Relaxed point defects in PNb9O25 (I-4)

Each is one defect in a periodic cell, named by the atoms that it adds and removes. Nearby atoms may have rearranged, and its site needn't be the most stable one. Unless it was free, the lattice is the bulk crystal's, which may come from another functional.

O in place of one P atom (Nb27O76P2, charge +3), loosely relaxed in r2SCAN:
105
Lattice="0 0 -11.4702 7.8355 -7.8355 -5.7351 -7.8355 -7.8355 -5.7351" pbc="T T T"
O -0.841 -13.883 -19.219
Nb -1.696 -12.263 -19.173
O 0.162 -11.285 -19.158
O 2.775 -12.201 -19.137
Nb 1.812 -10.569 -19.144
O -0.693 -8.91 -17.364
O -4.399 -10.563 -17.277
O 5.96 -8.496 -17.26
O -1.712 -11.727 -17.242
O 2.248 -10.194 -17.217
Nb -2.657 -9.741 -17.219
Nb 4.39 -9.388 -17.226
O -3.291 -8.02 -17.148
O 0.281 -11.342 -15.353
O -0.972 -13.939 -15.29
Nb -1.467 -12.187 -15.303
Nb 1.892 -10.438 -15.303
O -2.35 -10.109 -15.338
O 3.891 -9.557 -15.269
O -3.868 -6.125 -15.266
O 2.357 -5.612 -15.298
O 2.872 -12.133 -15.211
O 1.039 -8.605 -15.192
O -0.964 -7.021 -15.125
P 0.024 -7.864 -14.307
O -4.34 -10.639 -13.478
O -0.748 -8.928 -13.521
O -6.04 -6.99 -13.457
O -1.675 -11.697 -13.402
Nb -2.671 -9.645 -13.393
O 0.821 -6.935 -13.377
O 4.359 -5.045 -13.423
O 1.686 -4.009 -13.378
O 2.242 -10.206 -13.321
Nb 4.418 -9.52 -13.35
O 6.054 -8.724 -13.312
O -3.441 -8.001 -13.346
O 3.504 -7.668 -13.325
Nb -4.407 -6.187 -13.347
Nb 2.675 -6.064 -13.348
O -2.296 -5.395 -13.32
Nb 0.013 -15.637 -11.65
O -7.794 -7.832 -11.552
O -1.235 -7.157 -11.643
O -0.594 -13.757 -11.496
Nb -1.636 -12.227 -11.486
Nb 1.906 -10.742 -11.463
O -2.493 -10.116 -11.485
Nb 1.637 -3.437 -11.473
O 0.699 -1.893 -11.507
O 2.624 -12.407 -11.399
O 0.114 -11.03 -11.444
O 3.815 -9.601 -11.435
O -3.936 -6.039 -11.433
O 2.434 -5.618 -11.44
Nb -1.88 -5.019 -11.427
O -0.131 -4.55 -11.407
O -2.712 -3.36 -11.375
O -0.829 -8.243 -11.03
O 1.241 -7.878 -10.454
O -1.132 -8.289 -9.755
O 6.141 -8.861 -9.671
Nb -7.808 -7.839 -9.737
O -0.095 -0.155 -9.651
O -1.74 -11.688 -9.594
O 2.206 -10.134 -9.572
Nb -2.95 -9.737 -9.558
Nb 4.448 -9.514 -9.556
O -3.761 -8.101 -9.567
O 4.445 -4.845 -9.586
O 1.764 -3.988 -9.574
O -4.395 -10.849 -9.534
O 3.71 -7.576 -9.47
O -6.159 -6.783 -9.487
Nb -4.448 -6.124 -9.514
Nb 2.988 -5.899 -9.537
O -2.267 -5.49 -9.527
O 0.885 -7.395 -9.386
Nb -0.004 -0.012 -7.839
O -2.387 -10.085 -7.713
O 0.957 -8.547 -7.697
O 2.435 -5.573 -7.679
O -0.158 -4.38 -7.681
Nb 1.706 -3.423 -7.663
O 0.887 -1.797 -7.653
O 3.889 -9.585 -7.642
O -3.885 -6.119 -7.608
Nb -1.795 -5.133 -7.642
O -2.824 -3.49 -7.572
O -1.067 -7.052 -7.518
P -0.031 -7.811 -6.703
O 0.785 -6.818 -5.886
O 4.459 -5.143 -5.783
O 3.377 -7.673 -5.689
O -5.928 -7.251 -5.749
Nb -4.328 -6.365 -5.719
Nb 2.675 -5.999 -5.716
O -2.278 -5.433 -5.697
O 1.768 -3.967 -5.742
O -0.254 -4.296 -3.857
Nb -1.868 -5.18 -3.805
O -2.883 -3.515 -3.771
Nb 1.531 -3.488 -3.812
O 1.03 -1.736 -3.849
O -0.081 -0.124 -1.985

O in place of one P atom (Nb27O76P2, charge -1), loosely relaxed in r2SCAN:
105
Lattice="0 0 -11.4702 7.8355 -7.8355 -5.7351 -7.8355 -7.8355 -5.7351" pbc="T T T"
Nb -1.746 -12.253 -19.153
O 2.665 -12.176 -19.163
O -0.801 -13.824 -19.143
O 0.104 -11.234 -19.07
O -0.796 -8.859 -17.382
O -1.813 -11.741 -17.216
O -4.466 -10.552 -17.177
O 2.281 -10.275 -17.204
Nb -2.709 -9.685 -17.213
Nb 4.41 -9.621 -17.22
O 5.942 -8.542 -17.25
O -3.41 -8.003 -17.222
Nb 7.749 -7.841 -17.085
O 0.169 -11.183 -15.382
O -0.74 -13.82 -15.262
Nb -1.526 -12.2 -15.294
Nb 1.866 -10.514 -15.297
O -2.4 -10.065 -15.316
O 3.889 -9.626 -15.266
O -3.916 -6.076 -15.31
O 2.411 -5.576 -15.324
O 2.71 -12.216 -15.174
O 1.054 -8.58 -15.187
O 7.764 -7.783 -15.248
O -1.043 -7.115 -15.14
P 0.014 -7.87 -14.326
O -4.369 -10.579 -13.473
O -0.702 -8.914 -13.46
O 0.747 -6.836 -13.45
O 4.362 -5.139 -13.467
O -1.727 -11.689 -13.411
Nb -2.649 -9.557 -13.373
Nb 4.422 -9.527 -13.351
O 6.025 -8.656 -13.374
O -3.453 -7.954 -13.393
O 3.42 -7.695 -13.378
O -6.006 -7.024 -13.361
Nb 2.639 -6.074 -13.362
Nb -4.421 -6.046 -13.397
O -2.345 -5.333 -13.418
O 1.764 -3.977 -13.391
O 0.011 -15.554 -13.343
O 2.239 -10.201 -13.332
Nb -7.799 -7.815 -13.247
O -0.729 -13.774 -11.458
Nb -1.745 -12.242 -11.499
O 0.091 -11.136 -11.507
Nb 1.816 -10.641 -11.475
O -2.481 -10.117 -11.515
O -1.465 -7.156 -11.494
O -3.955 -5.97 -11.469
O 2.527 -5.566 -11.489
Nb -1.741 -5.398 -11.496
Nb 1.604 -3.45 -11.491
O -2.689 -3.423 -11.469
O 0.654 -1.873 -11.488
O 2.654 -12.289 -11.431
O 3.843 -9.565 -11.443
O 7.712 -7.721 -11.419
O -0.053 -4.627 -11.447
O 1.503 -8.266 -11.239
O 0.491 -7.789 -10.586
O 0.756 -6.736 -9.865
O -1.811 -11.753 -9.594
O -4.376 -10.595 -9.603
O 2.216 -10.21 -9.557
Nb -2.45 -9.534 -9.565
O -6.01 -7.06 -9.613
Nb -4.387 -6.207 -9.56
O 1.763 -3.985 -9.576
Nb 4.408 -9.555 -9.543
O 6.006 -8.641 -9.504
O -3.365 -7.895 -9.491
O 3.458 -7.661 -9.472
Nb 2.873 -5.958 -9.545
O -2.305 -5.325 -9.529
O 4.467 -5.036 -9.544
O -0.711 -9.268 -9.441
Nb 1.701 -10.426 -7.674
O 3.84 -9.623 -7.653
O 2.356 -5.594 -7.693
Nb -1.788 -5.15 -7.675
O -0.167 -4.366 -7.703
Nb 1.722 -3.417 -7.667
O -2.546 -10.186 -7.645
O -1.029 -7.059 -7.623
O -3.921 -6.042 -7.618
O 0.821 -1.801 -7.618
O 1.054 -8.511 -7.536
O -2.784 -3.455 -7.512
P -0.044 -7.806 -6.718
O 0.676 -6.764 -5.85
O 4.372 -5.162 -5.86
O 1.772 -3.961 -5.778
O 3.341 -7.718 -5.701
O -5.999 -7.152 -5.706
Nb -4.406 -6.271 -5.736
Nb 2.61 -6.099 -5.74
O -2.256 -5.464 -5.727
Nb -1.757 -5.197 -3.851
O -2.759 -3.457 -3.866
Nb 1.801 -3.442 -3.85
O -0.15 -4.426 -3.844
O 0.799 -1.843 -3.832
Nb 0.028 -0.085 -3.7

O in place of one P atom (Nb27O76P2, charge -3), loosely relaxed in r2SCAN:
105
Lattice="0 0 -11.4702 7.8355 -7.8355 -5.7351 -7.8355 -7.8355 -5.7351" pbc="T T T"
O -0.815 -13.869 -19.121
Nb -1.736 -12.256 -19.123
O 0.146 -11.284 -19.145
Nb 1.767 -10.499 -19.132
O 2.73 -12.217 -19.019
O -4.364 -10.533 -17.292
O -0.685 -8.916 -17.308
O -1.765 -11.724 -17.229
O 2.259 -10.232 -17.18
Nb -2.625 -9.574 -17.171
Nb 4.451 -9.589 -17.189
O 6.02 -8.621 -17.208
O -3.37 -7.957 -17.159
Nb -0.007 -15.624 -15.307
O -0.877 -13.88 -15.285
Nb -1.821 -12.252 -15.299
O 2.765 -12.175 -15.278
O 0.148 -11.265 -15.294
Nb 1.75 -10.471 -15.295
O -2.417 -10.098 -15.307
O 3.911 -9.609 -15.293
O -3.893 -6.042 -15.269
O 2.409 -5.627 -15.321
O 1.044 -8.545 -15.152
O -1.06 -7.078 -15.191
P -0.029 -7.809 -14.34
O -4.364 -10.553 -13.468
O -0.754 -8.868 -13.5
O 0.683 -6.776 -13.455
O 4.37 -5.113 -13.451
O -1.785 -11.705 -13.383
O 2.343 -10.306 -13.402
Nb 4.421 -9.616 -13.381
O 6.002 -8.631 -13.398
O -3.468 -7.979 -13.399
O 3.452 -7.713 -13.406
O -6.036 -7.009 -13.395
Nb -4.422 -6.122 -13.368
Nb 2.627 -6.12 -13.386
O -2.277 -5.419 -13.355
O 1.757 -3.983 -13.414
Nb -2.656 -9.585 -13.331
O -0.721 -13.827 -11.478
Nb -1.595 -12.179 -11.469
O 2.719 -12.212 -11.453
O 0.062 -11.081 -11.5
Nb 1.747 -10.242 -11.473
O -2.533 -10.107 -11.486
O 1.601 -8.494 -11.458
O 2.468 -5.567 -11.526
Nb -1.732 -5.263 -11.477
O -0.076 -4.578 -11.509
Nb 1.746 -3.441 -11.503
O 0.76 -1.901 -11.483
O 3.991 -9.68 -11.448
O -3.935 -6.061 -11.445
O -2.671 -3.494 -11.391
O -1.73 -7.273 -11.314
O -0.594 -8.024 -10.909
O -0.924 -8.843 -9.8
O -1.747 -11.701 -9.557
O -4.36 -10.697 -9.595
Nb 2.403 -6.158 -9.583
O 4.341 -5.05 -9.609
O 1.793 -3.938 -9.596
O 0.066 -0.127 -9.57
O 2.287 -10.329 -9.513
Nb -2.733 -9.593 -9.505
Nb 4.378 -9.455 -9.531
O 6.044 -8.678 -9.542
O -3.626 -8.02 -9.461
O -6.081 -6.898 -9.533
O 0.688 -6.445 -9.473
Nb -4.417 -6.091 -9.537
O -2.275 -5.408 -9.516
O 3.407 -7.767 -9.446
O -2.392 -10.093 -7.652
O 2.534 -5.527 -7.65
Nb -1.718 -5.246 -7.67
Nb 1.748 -3.45 -7.673
Nb -0.019 -0.022 -7.663
O 3.904 -9.676 -7.603
O 1.026 -8.598 -7.595
O -3.863 -6.049 -7.632
O -0.109 -4.446 -7.638
O -2.66 -3.476 -7.636
O 0.812 -1.863 -7.65
O -1.074 -7.151 -7.496
P 0.033 -7.855 -6.693
O 0.792 -6.813 -5.889
Nb -7.8 -7.824 -5.756
O 3.459 -7.716 -5.756
O -5.981 -7.078 -5.75
Nb 2.767 -6.049 -5.76
O 1.796 -3.967 -5.762
Nb -4.423 -6.036 -5.729
O -2.279 -5.392 -5.722
O 4.461 -5.113 -5.707
O 0.058 -0.116 -5.741
O -0.146 -4.412 -3.866
Nb -1.817 -5.108 -3.831
Nb 1.693 -3.443 -3.847
O 0.884 -1.806 -3.843
O -2.744 -3.458 -3.73
O 0.057 -0.144 -1.92

O in place of one P atom (Nb27O76P2, charge -5), loosely relaxed in r2SCAN:
105
Lattice="0 0 -11.4702 7.8355 -7.8355 -5.7351 -7.8355 -7.8355 -5.7351" pbc="T T T"
Nb -0.021 -15.638 -19.223
O -0.821 -13.85 -19.19
Nb -1.788 -12.237 -19.135
O 0.129 -11.323 -19.112
Nb 1.734 -10.502 -19.126
O 2.722 -12.214 -19.044
O -0.789 -8.897 -17.275
O -1.799 -11.765 -17.23
O -4.402 -10.625 -17.247
O 2.278 -10.301 -17.173
Nb 4.433 -9.689 -17.189
Nb -2.761 -9.633 -17.22
O 6.039 -8.693 -17.218
O -3.484 -7.995 -17.208
O -0.85 -13.875 -15.338
Nb -1.839 -12.305 -15.319
O 2.732 -12.266 -15.298
O 0.115 -11.294 -15.297
Nb 1.763 -10.581 -15.28
O -2.463 -10.135 -15.326
O 3.903 -9.63 -15.276
O -7.703 -7.933 -15.333
O 2.446 -5.59 -15.33
O 1.046 -8.596 -15.192
O -1.078 -7.092 -15.206
O -3.891 -6.058 -15.25
P -0.028 -7.841 -14.406
O -0.741 -8.907 -13.552
O 0.701 -6.782 -13.551
O 0.058 -15.553 -13.421
O -1.825 -11.742 -13.423
O -4.38 -10.551 -13.435
O 2.331 -10.374 -13.4
Nb -2.627 -9.591 -13.386
Nb 4.402 -9.61 -13.369
O 6.009 -8.645 -13.404
O -3.443 -7.99 -13.396
O 3.42 -7.723 -13.414
O -6.001 -7.011 -13.36
Nb 2.59 -6.13 -13.388
O 4.367 -5.186 -13.418
O 1.871 -3.981 -13.434
Nb -4.38 -6.101 -13.342
O -2.288 -5.394 -13.348
O 1.336 -8.578 -11.661
O -0.104 -4.39 -11.7
O 0.067 -11.276 -11.574
O 0.848 -1.78 -11.612
Nb -1.673 -12.207 -11.498
Nb 1.668 -10.275 -11.466
O -2.464 -10.116 -11.531
O 3.905 -9.605 -11.454
O -7.784 -7.824 -11.514
O -1.319 -7.225 -11.489
O 2.408 -5.593 -11.524
Nb 1.598 -3.451 -11.548
O -0.898 -13.884 -11.398
O 2.791 -12.165 -11.414
O -3.848 -6.082 -11.435
Nb -1.626 -5.51 -11.398
O -2.73 -3.509 -11.434
O 0.332 -5.965 -9.662
O -1.842 -11.771 -9.59
O -4.353 -10.561 -9.621
Nb -2.383 -9.532 -9.581
O -0.648 -9.32 -9.56
O 0.887 -7.314 -9.562
O -5.996 -7.05 -9.574
Nb 2.348 -6.05 -9.579
O 4.308 -5.158 -9.599
O 1.761 -3.861 -9.598
O 2.242 -10.258 -9.513
Nb 4.32 -9.384 -9.534
O 6.032 -8.655 -9.53
O -3.313 -7.906 -9.467
O 3.425 -7.675 -9.52
Nb -4.358 -6.205 -9.517
O -2.279 -5.357 -9.488
O 2.366 -5.543 -7.675
Nb 1.726 -3.4 -7.65
O -2.468 -10.171 -7.65
O 3.862 -9.634 -7.626
O -3.876 -6.034 -7.607
Nb -1.726 -5.233 -7.619
O -2.695 -3.472 -7.584
O 0.804 -1.814 -7.605
O -1.026 -7.144 -7.523
O -0.156 -4.357 -7.543
O 1.048 -8.634 -7.413
P -0.015 -7.867 -6.619
Nb 7.799 -7.818 -5.837
O 0.731 -6.797 -5.824
Nb 2.702 -6.076 -5.752
O 4.355 -5.086 -5.841
O 1.781 -3.944 -5.755
O 3.442 -7.702 -5.739
O -6.063 -6.937 -5.717
Nb -4.443 -6.028 -5.694
O -2.254 -5.424 -5.698
Nb 1.812 -3.402 -3.853
Nb 0.002 -0.025 -3.921
Nb -1.808 -5.051 -3.771
O -0.131 -4.399 -3.794
O -2.755 -3.405 -3.798
O 0.815 -1.816 -3.799

O in place of one P atom (Nb27O76P2, charge +2, atomic moments summing to 2.6 μB), loosely relaxed in r2SCAN:
105
Lattice="0 0 -11.4702 7.8355 -7.8355 -5.7351 -7.8355 -7.8355 -5.7351" pbc="T T T"
O -0.864 -13.894 -19.237
Nb -1.707 -12.264 -19.181
O 2.779 -12.162 -19.16
O 0.167 -11.303 -19.156
O -4.409 -10.57 -17.286
O -0.773 -8.866 -17.327
O 5.944 -8.496 -17.291
O -1.716 -11.729 -17.246
O 2.292 -10.255 -17.191
Nb -2.647 -9.731 -17.199
Nb 4.408 -9.452 -17.221
O -3.369 -8.043 -17.167
O 0.281 -11.289 -15.372
O -0.929 -13.921 -15.269
Nb -1.444 -12.17 -15.291
Nb 1.906 -10.417 -15.29
O -2.339 -10.087 -15.326
O 3.927 -9.585 -15.263
O -3.861 -6.089 -15.291
O 2.351 -5.639 -15.307
O 2.842 -12.128 -15.135
O 1.034 -8.592 -15.147
O -0.97 -7.039 -15.105
P 0.014 -7.857 -14.261
O -4.354 -10.644 -13.513
O -0.768 -8.898 -13.456
O -6.073 -6.938 -13.512
O 4.357 -5.051 -13.462
O -1.679 -11.704 -13.407
Nb -2.705 -9.601 -13.379
O -3.527 -7.997 -13.417
O 3.487 -7.681 -13.356
Nb -4.443 -6.105 -13.381
Nb 2.676 -6.075 -13.357
O 1.697 -4.014 -13.395
O 2.257 -10.181 -13.306
Nb 4.439 -9.545 -13.325
O 6.04 -8.683 -13.274
O 0.781 -6.914 -13.322
O -2.3 -5.421 -13.348
Nb -0.003 -15.641 -11.637
O -0.658 -13.792 -11.497
Nb -1.691 -12.237 -11.49
O 0.121 -11.11 -11.49
Nb 1.888 -10.737 -11.458
O -2.563 -10.153 -11.515
O -7.748 -7.82 -11.549
O 2.516 -5.593 -11.462
Nb -1.855 -5.102 -11.469
Nb 1.649 -3.448 -11.487
O 0.663 -1.933 -11.515
O 2.671 -12.37 -11.415
O 3.82 -9.577 -11.424
O -1.878 -7.364 -11.366
O -4.005 -6.004 -11.444
O -0.103 -4.683 -11.447
O -2.65 -3.393 -11.416
O -0.754 -7.977 -10.991
O 1.355 -7.677 -10.212
O -0.912 -8.87 -9.98
O -1.731 -11.693 -9.602
O -4.37 -10.801 -9.576
O 2.216 -10.142 -9.576
O 6.128 -8.823 -9.639
O 0.817 -6.776 -9.565
O 4.475 -4.784 -9.597
O 1.766 -3.991 -9.586
O -0.082 -0.231 -9.645
Nb -2.87 -9.665 -9.547
Nb 4.444 -9.54 -9.545
O 3.757 -7.546 -9.47
O -6.129 -6.826 -9.497
Nb -4.454 -6.102 -9.519
Nb 3.037 -5.866 -9.54
O -2.278 -5.462 -9.535
O -3.684 -8.055 -9.443
Nb 0.005 -0.009 -7.834
Nb 1.763 -10.481 -7.678
O -2.375 -10.098 -7.711
O 2.478 -5.579 -7.681
Nb -1.773 -5.183 -7.657
O -0.138 -4.43 -7.709
Nb 1.708 -3.431 -7.665
O 3.882 -9.592 -7.642
O 0.994 -8.603 -7.576
O -1.046 -7.11 -7.608
O -3.88 -6.089 -7.6
O 0.866 -1.814 -7.62
O -2.763 -3.488 -7.541
P -0.032 -7.845 -6.719
O 0.733 -6.798 -5.899
O 4.434 -5.181 -5.776
O 1.773 -3.994 -5.758
O 3.349 -7.722 -5.69
O -5.965 -7.197 -5.704
Nb -4.337 -6.355 -5.721
Nb 2.635 -6.059 -5.724
O -2.233 -5.483 -5.71
Nb 0.014 -0.015 -3.996
O -0.212 -4.331 -3.864
O 0.991 -1.765 -3.889
Nb -1.812 -5.194 -3.831
O -2.832 -3.502 -3.794
Nb 1.618 -3.476 -3.831
O 0.022 -0.149 -1.977

O in place of one P atom (Nb27O76P2, charge -2, atomic moments summing to 0.9 μB), loosely relaxed in r2SCAN:
105
Lattice="0 0 -11.4702 7.8355 -7.8355 -5.7351 -7.8355 -7.8355 -5.7351" pbc="T T T"
O -0.058 -15.574 -20.987
O 2.655 -12.184 -19.155
O -0.798 -13.816 -19.111
Nb -1.754 -12.243 -19.145
O 0.103 -11.231 -19.08
O -0.811 -8.861 -17.379
O -1.815 -11.726 -17.22
O -4.473 -10.554 -17.152
O 2.276 -10.286 -17.202
Nb -2.761 -9.67 -17.221
Nb 4.411 -9.631 -17.213
O 5.956 -8.56 -17.233
O -3.445 -7.98 -17.229
Nb 7.76 -7.843 -17.091
O 0.155 -11.215 -15.366
O -0.812 -13.84 -15.283
Nb -1.595 -12.207 -15.303
Nb 1.845 -10.536 -15.298
O -2.404 -10.054 -15.315
O 3.882 -9.63 -15.274
O -3.922 -6.073 -15.303
O 2.408 -5.577 -15.322
O 2.718 -12.211 -15.172
O 1.054 -8.586 -15.186
O -1.051 -7.13 -15.143
P 0.017 -7.871 -14.328
O -4.371 -10.579 -13.463
O -0.696 -8.909 -13.452
O 0.741 -6.817 -13.471
O 4.368 -5.147 -13.482
O -1.733 -11.688 -13.41
Nb -2.642 -9.555 -13.381
Nb 4.429 -9.533 -13.367
O 6.036 -8.661 -13.417
O -3.463 -7.959 -13.398
O 3.446 -7.694 -13.406
Nb 2.639 -6.086 -13.354
Nb -4.422 -6.043 -13.39
O -2.353 -5.357 -13.409
O 1.79 -3.964 -13.395
O 0 -15.535 -13.343
O 2.258 -10.212 -13.341
Nb -7.802 -7.811 -13.257
O -6.005 -7.032 -13.347
O -0.747 -13.769 -11.466
Nb -1.752 -12.234 -11.498
O 0.093 -11.113 -11.498
Nb 1.796 -10.552 -11.475
O -2.471 -10.11 -11.519
O -1.517 -7.176 -11.473
O -3.969 -5.969 -11.46
O 2.552 -5.549 -11.5
Nb -1.741 -5.433 -11.483
O -0.061 -4.584 -11.52
Nb 1.573 -3.475 -11.489
O -2.703 -3.436 -11.463
O 0.691 -1.844 -11.477
O 2.676 -12.228 -11.414
O 3.921 -9.588 -11.446
O 7.701 -7.754 -11.423
O 1.687 -8.319 -11.345
O 0.611 -7.863 -10.666
O 0.851 -6.778 -9.886
O -1.808 -11.751 -9.593
O -4.377 -10.616 -9.629
Nb -2.456 -9.536 -9.566
O -6.039 -7.019 -9.615
Nb -4.383 -6.216 -9.553
O 4.413 -4.997 -9.559
O 1.736 -3.989 -9.574
O 2.237 -10.213 -9.541
Nb 4.416 -9.575 -9.536
O 6.031 -8.691 -9.477
O -3.412 -7.899 -9.457
O 3.53 -7.657 -9.458
Nb 2.821 -6.006 -9.54
O -2.3 -5.338 -9.524
O -0.741 -9.26 -9.388
Nb 1.699 -10.416 -7.672
O 2.365 -5.596 -7.685
Nb -1.781 -5.16 -7.671
O -0.164 -4.371 -7.691
Nb 1.724 -3.419 -7.671
O -2.581 -10.19 -7.641
O 3.843 -9.628 -7.642
O -1.033 -7.06 -7.612
O -3.923 -6.015 -7.613
O 0.823 -1.8 -7.637
O 1.057 -8.512 -7.514
O -2.764 -3.456 -7.54
P -0.053 -7.812 -6.706
O 4.365 -5.151 -5.852
O 0.671 -6.764 -5.842
O 1.753 -3.962 -5.779
O 3.347 -7.717 -5.702
O -6.017 -7.087 -5.718
Nb -4.424 -6.201 -5.733
Nb 2.607 -6.101 -5.73
O -2.257 -5.452 -5.718
Nb -1.758 -5.214 -3.837
O -0.154 -4.43 -3.827
O -2.758 -3.48 -3.834
Nb 1.794 -3.439 -3.849
O 0.818 -1.825 -3.814
Nb 0.022 -0.065 -3.703

O in place of one P atom (Nb27O76P2, charge -4, atomic moments summing to 0.9 μB), loosely relaxed in r2SCAN:
105
Lattice="0 0 -11.4702 7.8355 -7.8355 -5.7351 -7.8355 -7.8355 -5.7351" pbc="T T T"
O -0.825 -13.839 -19.214
Nb -1.796 -12.229 -19.136
O 2.708 -12.198 -19.08
O 0.119 -11.295 -19.112
Nb 1.723 -10.481 -19.128
O -0.8 -8.875 -17.29
O -1.78 -11.752 -17.227
O -4.415 -10.623 -17.243
O 2.272 -10.287 -17.182
Nb 4.426 -9.653 -17.193
Nb -2.768 -9.623 -17.218
O 6.02 -8.658 -17.21
O -3.495 -7.991 -17.225
O -0.865 -13.888 -15.346
Nb -1.729 -12.263 -15.32
O 2.738 -12.25 -15.285
O 0.132 -11.292 -15.303
Nb 1.798 -10.579 -15.285
O -2.454 -10.107 -15.324
O 3.893 -9.636 -15.269
O -3.906 -6.081 -15.267
O 2.449 -5.59 -15.313
O 1.035 -8.609 -15.182
O -1.081 -7.119 -15.192
P -0.029 -7.867 -14.378
O -0.752 -8.91 -13.517
Nb 7.787 -7.799 -13.512
O 0.691 -6.79 -13.539
O 0.019 -15.562 -13.433
O -1.809 -11.735 -13.424
O -4.397 -10.552 -13.43
O 2.326 -10.345 -13.385
Nb -2.661 -9.59 -13.384
Nb 4.388 -9.593 -13.36
O 5.982 -8.615 -13.398
O -3.455 -7.977 -13.382
O 3.404 -7.717 -13.413
O -6.028 -7.009 -13.387
Nb -4.42 -6.1 -13.371
Nb 2.578 -6.126 -13.368
O -2.314 -5.388 -13.386
O 4.355 -5.172 -13.394
O 1.809 -4.005 -13.411
O 0.062 -11.249 -11.564
O 1.305 -8.532 -11.609
O -0.102 -4.459 -11.558
O 0.804 -1.808 -11.629
Nb -1.665 -12.201 -11.493
Nb 1.658 -10.242 -11.468
O -2.478 -10.113 -11.525
O -7.787 -7.818 -11.526
O -3.895 -6.066 -11.455
O 2.425 -5.611 -11.49
Nb -1.703 -5.471 -11.466
O -2.75 -3.482 -11.456
Nb 1.594 -3.456 -11.514
O -0.877 -13.87 -11.383
O 2.76 -12.165 -11.392
O 3.882 -9.59 -11.448
O -1.318 -7.18 -11.448
O -1.842 -11.756 -9.586
O -4.354 -10.595 -9.602
Nb -2.393 -9.532 -9.578
O 6.074 -8.747 -9.551
O 0.966 -7.371 -9.575
O -6.017 -7.033 -9.565
O 0.523 -6.127 -9.631
Nb 2.629 -6.049 -9.56
O 4.346 -5.071 -9.6
O 1.782 -3.861 -9.582
O 0.124 -0.146 -9.605
O 2.24 -10.205 -9.513
Nb 4.373 -9.502 -9.534
O -0.662 -9.284 -9.546
O -3.341 -7.905 -9.466
O 3.605 -7.639 -9.516
Nb -4.368 -6.224 -9.532
O -2.275 -5.352 -9.509
O 2.39 -5.576 -7.685
Nb 1.696 -3.402 -7.652
O -2.481 -10.17 -7.65
O 3.863 -9.613 -7.635
O -3.89 -6.01 -7.619
Nb -1.766 -5.219 -7.649
O -0.149 -4.415 -7.647
O 0.767 -1.827 -7.583
O -1.023 -7.116 -7.543
O -2.684 -3.45 -7.55
O 1.047 -8.589 -7.43
P -0.023 -7.841 -6.623
Nb 7.801 -7.814 -5.856
O 0.718 -6.774 -5.817
O 4.36 -5.092 -5.844
O 1.761 -3.962 -5.757
O 3.415 -7.703 -5.714
O -6.071 -6.956 -5.733
Nb 2.698 -6.069 -5.736
Nb -4.463 -6.022 -5.708
O -2.269 -5.438 -5.708
Nb 0.002 -0.056 -3.945
Nb -1.785 -5.145 -3.809
O -0.151 -4.415 -3.818
O -2.774 -3.457 -3.812
Nb 1.812 -3.424 -3.842
O 0.845 -1.821 -3.803

Nb in place of one O atom (Nb28O74P3, charge +1), loosely relaxed in r2SCAN:
105
Lattice="0 0 -11.4702 7.8355 -7.8355 -5.7351 -7.8355 -7.8355 -5.7351" pbc="T T T"
O -0.779 -13.822 -19.11
Nb -1.681 -12.261 -19.136
O 2.732 -12.14 -19.087
O 0.11 -11.194 -19.146
Nb 1.75 -10.454 -19.098
O -0.732 -8.863 -17.359
O 6.036 -8.692 -17.258
O -1.74 -11.708 -17.211
O -4.336 -10.59 -17.201
O 2.212 -10.173 -17.183
Nb -2.603 -9.622 -17.185
Nb 4.43 -9.527 -17.198
O -3.41 -7.996 -17.194
Nb -7.809 -7.847 -17.202
O -0.863 -13.865 -15.324
Nb -1.745 -12.267 -15.334
Nb 1.952 -10.559 -15.289
O -2.355 -10.033 -15.3
O 3.888 -9.595 -15.258
O 7.679 -7.814 -15.293
O -3.873 -6.05 -15.272
O 2.474 -5.552 -15.338
O 2.791 -12.231 -15.212
O 0.15 -11.321 -15.146
O 0.857 -8.693 -15.088
O -1.169 -7.113 -15.086
P -0.086 -7.79 -14.221
O 0.74 -6.666 -13.562
O 4.394 -5.1 -13.463
O -0.05 -15.588 -13.383
O -1.672 -11.587 -13.4
O -4.357 -10.723 -13.448
Nb 0.012 -10.151 -13.393
Nb -2.823 -9.587 -13.363
O 6.014 -8.595 -13.36
Nb -7.75 -7.846 -13.389
O -6.036 -6.929 -13.39
Nb -4.393 -6.07 -13.368
Nb 2.687 -6.049 -13.378
O -2.267 -5.335 -13.351
O 1.802 -3.928 -13.415
O 2.305 -10.186 -13.326
Nb 4.465 -9.509 -13.341
O -3.497 -7.899 -13.331
O 3.39 -7.704 -13.339
O 0.164 -11.337 -11.643
O 0.757 -8.745 -11.607
O -0.836 -13.858 -11.454
Nb -1.732 -12.271 -11.466
O -2.39 -10.054 -11.495
O 7.714 -7.825 -11.475
O 2.484 -5.549 -11.503
Nb -1.76 -5.14 -11.482
O -0.116 -4.418 -11.505
Nb 1.753 -3.424 -11.491
O 0.85 -1.811 -11.472
O 2.773 -12.251 -11.414
Nb 1.949 -10.576 -11.396
O 3.884 -9.603 -11.418
O -1.143 -7.117 -11.412
O -3.887 -6.026 -11.443
O -2.763 -3.464 -11.369
P -0.09 -7.903 -10.627
O 0.808 -6.926 -9.874
O -4.351 -10.613 -9.681
O -0.772 -8.874 -9.666
O -1.746 -11.712 -9.596
Nb -7.803 -7.83 -9.568
O 3.515 -7.665 -9.559
O -6.013 -6.996 -9.601
Nb -4.357 -6.203 -9.552
Nb 2.63 -6.101 -9.56
O 1.75 -3.995 -9.59
O 2.197 -10.096 -9.515
Nb -2.663 -9.641 -9.54
Nb 4.449 -9.533 -9.495
O 6.068 -8.725 -9.497
O -3.441 -7.998 -9.499
O -2.24 -5.435 -9.532
O 4.342 -5.057 -9.532
O -2.445 -10.117 -7.668
O 2.334 -5.651 -7.69
Nb -1.784 -5.158 -7.657
O -0.171 -4.349 -7.685
Nb 1.677 -3.473 -7.68
O 0.905 -1.782 -7.674
O 3.879 -9.58 -7.612
O -3.874 -6.067 -7.619
O -2.752 -3.456 -7.575
O 1.086 -8.493 -7.543
O -0.984 -7.029 -7.541
P 0.028 -7.803 -6.691
O 4.362 -5.083 -5.905
O 0.739 -6.802 -5.762
O 1.756 -3.978 -5.776
O 3.453 -7.685 -5.658
O -6.007 -7.025 -5.675
Nb -4.357 -6.222 -5.709
Nb 2.644 -6.078 -5.728
O -2.243 -5.434 -5.706
O -0.127 -4.408 -3.865
Nb 1.721 -3.43 -3.854
Nb -1.763 -5.158 -3.836
O -2.784 -3.481 -3.786
O 0.865 -1.8 -3.83
